Relaxed point defects in GaAl3N4 (I-42m)

Each is one defect in a periodic cell, named by the atoms that it adds and removes. Nearby atoms may have rearranged, and its site needn't be the most stable one. Unless it was free, the lattice is the bulk crystal's, which may come from another functional.

One interstitial Cu atom (Al30CuGa10N40, charge +3, atomic moments summing to 1.6 μB), loosely relaxed in r2SCAN:
81
Lattice="4.4018 0 8.7998 -8.8036 4.4018 0 -4.4018 -8.8036 0" pbc="T T T"
N -3.278 -7.675 1.134
N -9.952 -5.541 1.127
N -5.537 -5.536 1.125
N -7.685 -3.271 1.114
N -3.231 -3.283 1.127
N -1.143 -1.187 1.13
N -9.944 -1.083 1.127
N -5.546 -1.141 1.109
Cu -9.888 1.071 1.087
N -7.736 1.133 1.129
N -3.286 1.113 1.112
Al -4.462 -6.652 2.199
Al -10.961 -4.365 2.201
Al -6.62 -4.413 2.199
Al -8.771 -2.208 2.22
Al -4.434 -2.193 2.223
Al -6.599 -0.027 2.219
Al -2.258 -0.003 2.221
Al -4.41 2.198 2.196
Al -2.373 -4.563 2.355
Al 0.142 -2.04 2.359
N -1.077 -3.338 3.212
N -3.433 -5.576 3.348
N -7.749 -5.48 3.269
N -9.862 -3.303 3.276
N -5.48 -3.347 3.268
N -7.726 -1.074 3.272
N -3.367 -1.078 3.27
N -1.11 1.033 3.271
N -5.491 1.072 3.263
N 1.157 -0.98 3.356
Ga -2.203 -6.639 4.438
Al -8.799 -4.401 4.401
Al -4.465 -4.436 4.425
Ga -6.61 -2.215 4.405
Ga -2.255 -2.188 4.388
Al -8.781 -0.034 4.401
Al -4.428 -0.002 4.4
Al -0.003 0.043 4.424
Ga -6.557 2.201 4.437
Ga -2.233 2.198 4.4
N -3.354 -7.711 5.546
N -5.52 -5.487 5.542
N -1.073 -5.475 5.509
N -3.329 -3.375 5.485
N -7.738 -3.332 5.524
N 1.074 -3.329 5.515
N -5.477 -1.078 5.534
N -1.079 -1.09 5.463
N -3.363 1.059 5.533
N -5.47 3.339 5.552
Al -4.41 -2.263 6.544
Al -0.041 -2.211 6.547
Al -2.175 -0.004 6.535
Al -4.427 -6.588 6.61
Al -6.621 -4.398 6.602
Al -2.205 -4.427 6.59
Al -8.813 -2.214 6.589
Al -6.632 -0.036 6.59
Al 2.187 0.037 6.575
Al -4.385 2.225 6.601
N -3.181 -1.24 7.568
N 1.027 -1.055 7.588
N -1.143 -7.679 7.681
N -3.284 -5.533 7.674
N -5.53 -3.27 7.676
N -1.104 -3.302 7.658
N -7.683 -1.146 7.668
N -5.548 1.127 7.734
N -1.181 1.131 7.664
N -3.289 3.283 7.684
Ga -4.224 -0.191 8.609
Al 2.027 -2.051 8.661
Al -2.218 -6.604 8.794
Ga -0.013 -4.453 8.772
Ga -8.794 -4.387 8.775
Ga -4.407 -4.412 8.794
Al -2.159 -2.267 8.791
Al -6.628 -2.218 8.773
Ga -0.06 0.04 8.793
Al -2.212 2.231 8.777

One interstitial Cu atom (Al30CuGa10N40, charge -1), loosely relaxed in r2SCAN:
81
Lattice="4.4018 0 8.7998 -8.8036 4.4018 0 -4.4018 -8.8036 0" pbc="T T T"
Ga -4.394 -4.431 0.006
N -7.61 1.134 1.049
N -5.528 -5.558 1.119
N -9.934 -5.509 1.1
N -12.081 -3.28 1.117
N -7.676 -3.284 1.11
N -3.265 -3.278 1.12
N -9.909 -1.209 1.059
N -5.594 -1.103 1.06
N -1.13 -1.114 1.108
N -3.292 1.187 1.051
Al -2.178 -4.519 2.112
Al -4.519 -2.184 2.125
Al -2.23 0.108 2.131
Al -8.693 2.206 2.11
Al -4.4 -6.614 2.192
Al -10.99 -4.394 2.185
Al -6.611 -4.42 2.173
Al -8.781 -2.204 2.198
Al -6.615 0.012 2.189
Al -4.417 2.21 2.165
Cu -2.223 -2.193 2.942
N -0.896 -3.495 2.976
N -3.511 -0.901 3.065
N -5.494 -3.341 3.237
N -5.49 1.1 3.243
N -1.08 1.077 3.25
N -7.741 -5.483 3.251
N -3.318 -5.488 3.253
N -9.859 -3.341 3.251
N -7.739 -1.055 3.285
N 1.079 -1.062 3.257
Ga -2.182 -6.631 4.391
Al -8.794 -4.404 4.384
Al -4.407 -4.397 4.372
Ga -6.605 -2.194 4.382
Al -4.425 0.009 4.373
Al -0.014 0.004 4.388
Ga -6.582 2.209 4.394
Ga -2.216 2.185 4.386
Al -0.053 -4.334 4.47
Ga -1.797 -2.596 5.04
N -3.318 -7.736 5.5
N -1.045 -5.586 5.519
N -5.478 -5.502 5.483
N -7.705 -3.356 5.503
N -5.469 -1.078 5.507
N -7.621 1.072 5.535
N -3.359 1.074 5.51
N -5.463 3.349 5.517
N -3.475 -3.411 5.616
N -1.002 -0.923 5.637
Al -4.381 -6.599 6.563
Al -6.579 -4.422 6.563
Al -2.127 -4.416 6.564
Al 0.012 -2.26 6.591
Al -8.777 -2.246 6.583
Al -4.44 -2.21 6.595
Al -6.566 -0.013 6.598
Al -2.213 0.043 6.606
Al 2.196 -0.003 6.587
Al -4.41 2.204 6.587
N -3.247 -5.53 7.641
N -3.284 -1.136 7.642
N -3.268 3.274 7.65
N -1.122 -7.686 7.664
N -5.553 -3.3 7.665
N -7.661 -1.151 7.663
N 1.138 -1.142 7.672
N -5.515 1.125 7.684
N -1.118 1.171 7.652
N -1.112 -3.296 7.758
Al -2.193 -6.589 8.755
Ga -8.794 -4.397 8.774
Ga -4.385 -4.405 8.763
Al -6.603 -2.246 8.771
Al -2.225 -2.21 8.774
Al 2.207 -2.204 8.776
Ga -4.386 -0.009 8.796
Ga -0.017 0.008 8.761
Al -2.166 2.224 8.76

One interstitial Cu atom (Al30CuGa10N40, atomic moments summing to 0.6 μB), loosely relaxed in r2SCAN:
81
Lattice="4.4018 0 8.7998 -8.8036 4.4018 0 -4.4018 -8.8036 0" pbc="T T T"
N -9.939 -5.516 1.103
N -5.525 -5.55 1.115
N -12.076 -3.278 1.117
N -7.67 -3.289 1.102
N -3.26 -3.277 1.125
N -9.905 -1.194 1.07
N -5.592 -1.113 1.054
N -1.129 -1.123 1.122
N -7.627 1.126 1.061
N -3.296 1.189 1.058
Al -2.176 -4.527 2.137
Al -4.53 -2.183 2.134
Al -2.233 0.124 2.142
Al -8.683 2.204 2.135
Al -4.398 -6.612 2.189
Al -10.989 -4.392 2.186
Al -6.611 -4.423 2.176
Al -8.777 -2.216 2.188
Al -6.606 0.004 2.183
Al -4.421 2.213 2.175
Cu -2.227 -2.184 2.813
N -0.911 -3.479 3.093
N -3.511 -0.9 3.08
N -5.49 -3.347 3.245
N -7.741 -5.48 3.255
N -3.319 -5.492 3.26
N -9.859 -3.336 3.256
N -7.72 -1.078 3.271
N 1.084 -1.059 3.262
N -5.498 1.097 3.25
N -1.076 1.083 3.258
Ga -2.185 -6.627 4.393
Al -8.796 -4.405 4.386
Al -4.404 -4.407 4.37
Al 0.017 -4.406 4.44
Ga -6.597 -2.211 4.389
Al -4.426 0.015 4.379
Al -0.004 0.007 4.382
Ga -6.589 2.211 4.396
Ga -2.213 2.198 4.389
Ga -1.877 -2.518 4.928
N -3.321 -7.736 5.506
N -5.474 -5.489 5.493
N -1.048 -5.54 5.518
N -7.716 -3.349 5.509
N -5.471 -1.079 5.509
N -7.668 1.069 5.531
N -3.346 1.072 5.511
N -5.467 3.342 5.518
N -3.42 -3.407 5.601
N -1 -0.977 5.618
Al -4.388 -6.6 6.569
Al -6.59 -4.42 6.572
Al -2.154 -4.435 6.593
Al -8.781 -2.234 6.589
Al -4.433 -2.209 6.595
Al 0.033 -2.236 6.615
Al -6.576 -0.013 6.597
Al -2.21 0.034 6.602
Al 2.201 0 6.588
Al -4.405 2.203 6.586
N -3.256 -5.536 7.649
N -3.282 -1.137 7.636
N -1.121 1.158 7.649
N -1.123 -7.681 7.665
N -5.544 -3.296 7.659
N -1.113 -3.292 7.712
N -7.66 -1.146 7.665
N 1.143 -1.133 7.678
N -5.518 1.125 7.673
N -3.272 3.271 7.655
Al -2.194 -6.59 8.762
Ga -8.792 -4.396 8.778
Ga -4.393 -4.411 8.77
Ga 0.009 -4.43 8.798
Al -6.598 -2.239 8.772
Al -2.225 -2.212 8.762
Al 2.213 -2.203 8.769
Ga -4.387 -0.012 8.784
Ga -0.014 0.011 8.77
Al -2.174 2.216 8.763

One interstitial Cu atom (Al30CuGa10N40, charge +2, atomic moments summing to 0.8 μB), relaxed in r2SCAN:
81
Lattice="4.4018 0 8.7998 -8.8036 4.4018 0 -4.4018 -8.8036 0" pbc="T T T"
Ga -8.785 -4.429 0.003
Ga -4.571 -4.409 -0.001
Cu -2.203 -4.402 0.005
Al -10.995 -2.374 0.003
Al -6.602 -2.202 0.003
Al -2.206 -2.028 0.003
Ga -8.638 0.006 0.002
Ga -4.424 0.024 0.004
Al -6.59 2.223 0
N -3.285 -7.698 1.149
N -5.552 -5.556 1.141
N -9.93 -5.528 1.132
N -7.674 -3.274 1.122
N -5.532 -1.133 1.124
N -1.116 -1.101 1.146
N -7.653 1.149 1.145
N -3.279 1.125 1.127
N -3.263 -3.243 1.151
N -9.941 -1.162 1.155
Al -4.407 -6.616 2.217
Al -11.001 -4.418 2.218
Al -6.618 -4.411 2.215
Al -8.785 -2.235 2.232
Al -4.416 -2.171 2.231
Al 0.004 -2.187 2.214
Al -6.586 0.002 2.218
Al -2.201 0.022 2.216
Al -4.401 2.201 2.202
Al -2.203 -4.402 2.374
N -7.738 -5.478 3.279
N -3.348 -5.492 3.305
N -9.878 -3.336 3.281
N -5.466 -3.343 3.262
N -1.056 -3.312 3.3
N -7.732 -1.072 3.27
N -3.321 -1.065 3.274
N 1.069 -1.068 3.28
N -5.47 1.074 3.281
N -1.075 1.074 3.286
Ga -6.602 -6.6 4.401
Ga -2.202 -6.626 4.416
Al -8.803 -4.41 4.396
Al -4.417 -4.408 4.416
Ga -6.601 -2.224 4.385
Ga -2.204 -2.182 4.417
Al -8.8 -0.004 4.4
Al -4.386 0.009 4.388
Al 0 0.004 4.402
Ga -6.599 2.218 4.386
N -3.337 -7.731 5.527
N -5.477 -5.482 5.526
N -1.064 -5.476 5.523
N -7.724 -3.343 5.515
N -3.329 -3.335 5.516
N 1.057 -3.312 5.502
N -5.453 -1.093 5.491
N -1.073 -1.063 5.525
N -3.339 1.072 5.531
N -5.481 3.34 5.522
Al -6.596 0 6.43
Al -4.403 -6.604 6.599
Al -6.6 -4.423 6.584
Al -2.214 -4.414 6.581
Al -8.814 -2.235 6.565
Al -4.397 -2.216 6.587
Al -0.002 -2.186 6.588
Al -2.187 0.013 6.587
Al 2.197 0.017 6.583
Al -4.387 2.236 6.569
N -7.656 -1.167 7.638
N -5.546 1.163 7.639
N -1.124 -7.673 7.673
N -3.264 -5.541 7.671
N -5.51 -3.307 7.655
N -1.147 -3.261 7.651
N -3.257 -1.141 7.656
N 1.108 -1.095 7.658
N -1.141 1.141 7.675
N -3.279 3.275 7.678
Ga 0.001 -8.8 8.796
Al -2.215 -6.625 8.795

One interstitial Cu atom (Al60CuGa20N80, charge +1), relaxed in r2SCAN:
161
Lattice="8.8036 4.4018 -8.7998 4.4018 -8.8036 -8.7998 -4.4018 8.8036 -8.7998" pbc="T T T"
N 7.735 5.477 -23.121
Ga 6.6 2.219 -21.98
Ga 6.606 6.605 -21.998
N 5.472 1.073 -20.874
N 9.88 1.068 -20.868
N 7.74 3.336 -20.869
N 5.477 5.471 -20.873
Al 6.603 0 -19.801
Al 11.001 -0.01 -19.799
Al 4.404 2.204 -19.799
Al 8.805 2.197 -19.8
Al 6.609 4.402 -19.798
Al 4.406 6.594 -19.808
N 9.933 -1.138 -18.725
N 3.274 1.138 -18.725
N 7.676 1.126 -18.727
N 5.543 3.266 -18.728
N 3.29 5.502 -18.74
N 7.683 5.527 -18.725
N 5.559 7.656 -18.743
Al 6.596 -2.196 -17.6
Al 11.001 -2.207 -17.599
Ga 0.019 0.023 -17.604
Ga 4.406 0.009 -17.6
Ga 8.801 -0.008 -17.601
Al 2.207 2.207 -17.599
Al 6.611 2.196 -17.6
Ga 4.424 4.382 -17.597
Al 2.201 6.464 -17.599
Al 6.622 6.586 -17.597
Ga 4.552 8.802 -17.6
N 9.929 -3.273 -16.473
N 3.275 -1.121 -16.474
N 7.669 -1.133 -16.473
N 1.136 1.141 -16.474
N 5.538 1.133 -16.472
N 9.932 1.121 -16.474
N 3.278 3.273 -16.472
N 7.681 3.268 -16.475
N 1.114 5.499 -16.459
N 5.543 5.526 -16.474
N 5.556 9.952 -16.459
N 3.289 12.109 -16.459
N 3.29 7.626 -16.431
Al 11.001 -4.383 -15.385
Al 4.398 -2.198 -15.402
Al 8.801 -2.2 -15.4
Al 2.2 0.006 -15.402
Al 6.603 0 -15.399
Al 11.006 -0.006 -15.402
Al 0.001 2.201 -15.397
Al 4.406 2.2 -15.4
Al 8.808 2.198 -15.402
Al 2.206 4.384 -15.384
Al 6.614 4.397 -15.401
Al 4.428 6.576 -15.376
Al 4.405 11.016 -15.391
Al 2.202 8.804 -15.26
N 9.874 -5.464 -14.319
N 3.334 -3.33 -14.323
N 7.733 -3.336 -14.331
N 1.073 -1.066 -14.326
N 5.47 -1.071 -14.327
N 9.88 -1.075 -14.331
N 3.328 1.074 -14.332
N 7.738 1.07 -14.327
N 1.071 3.326 -14.321
N 5.475 3.335 -14.33
N 3.333 5.464 -14.319
N 7.737 5.472 -14.328
N 1.054 7.717 -14.296
N 5.478 7.733 -14.322
N 3.349 9.89 -14.296
Al 4.399 -4.407 -13.203
Al 8.803 -4.396 -13.196
Ga 2.196 -2.204 -13.203
Ga 6.596 -2.217 -13.219
Al 0 0.003 -13.201
Al 4.386 -0.002 -13.218
Al 8.821 0.001 -13.217
Ga 2.201 2.199 -13.2
Ga 6.612 2.216 -13.218
Al 0.002 4.399 -13.2
Al 4.405 4.397 -13.196
Ga 2.207 6.585 -13.18
Ga 6.61 6.6 -13.198
Al -0.014 8.809 -13.184
Al 4.417 8.799 -13.183
N 3.332 -5.474 -12.074
N 7.735 -5.475 -12.079
N 5.472 -3.339 -12.08
N 3.327 -1.071 -12.08
N 7.751 -1.086 -12.104
N 1.067 1.072 -12.078
N 5.456 1.086 -12.104
N 9.88 1.07 -12.079
N -1.065 3.33 -12.077
N 3.328 3.333 -12.073
N 7.735 3.339 -12.08
N 1.066 5.469 -12.069
N 5.472 5.476 -12.079
N -1.075 7.735 -12.069
N 3.333 7.731 -12.073
Al 6.603 0 -11.139
Al 4.403 -6.602 -11.002
Al 6.6 -4.418 -11.014
Al 4.377 -2.227 -11.024
Al 2.184 -0.005 -11.017
Al 0.001 2.201 -11.002
Al 4.398 2.21 -11.009
Al 8.83 2.227 -11.024
Al -2.183 4.406 -11.016
Al 2.196 4.401 -10.998
Al 6.607 4.418 -11.015
Al 0 6.607 -11
Al 4.401 6.6 -10.999
Al -2.196 8.814 -11
N 5.514 -1.176 -9.969
N 7.693 1.176 -9.969
N 5.533 -5.534 -9.927
N 3.267 -3.282 -9.925
N 1.136 -1.136 -9.927
N 3.246 1.146 -9.943
N 1.123 3.276 -9.926
N 5.515 3.302 -9.941
N -1.134 5.537 -9.927
N 3.261 5.537 -9.928
N 7.674 5.534 -9.928
N -3.265 7.683 -9.926
N 1.128 7.678 -9.927
Ga 4.385 -4.425 -8.803
Al 2.187 -2.221 -8.804
Ga 0.006 -0.006 -8.801
Ga 4.253 0 -8.801
Cu 6.604 0 -8.799
Al 2.183 2.217 -8.797
Al 6.605 2.34 -8.8
Ga -0.005 4.407 -8.802
Ga 4.381 4.421 -8.797
Al -2.185 6.623 -8.804
N 3.267 -5.542 -7.674
N 3.249 -1.149 -7.658
N 1.132 1.13 -7.674
N -1.131 3.272 -7.675
N 3.262 3.277 -7.675
N 1.124 5.536 -7.676
N 5.514 1.178 -7.632
Al 4.4 -2.213 -6.591
Al 2.187 0.004 -6.585
Al 0 2.201 -6.601
Al 4.377 2.228 -6.576
Al -2.186 4.398 -6.586
Al 2.191 4.407 -6.602
N 3.331 -3.337 -5.526
N 1.069 -1.073 -5.523
N 3.327 1.071 -5.523
N 1.068 3.331 -5.529
Ga 2.208 -2.2 -4.403
Al 0.004 0.005 -4.403
Ga 2.196 2.204 -4.399
N 1.071 1.073 -3.274
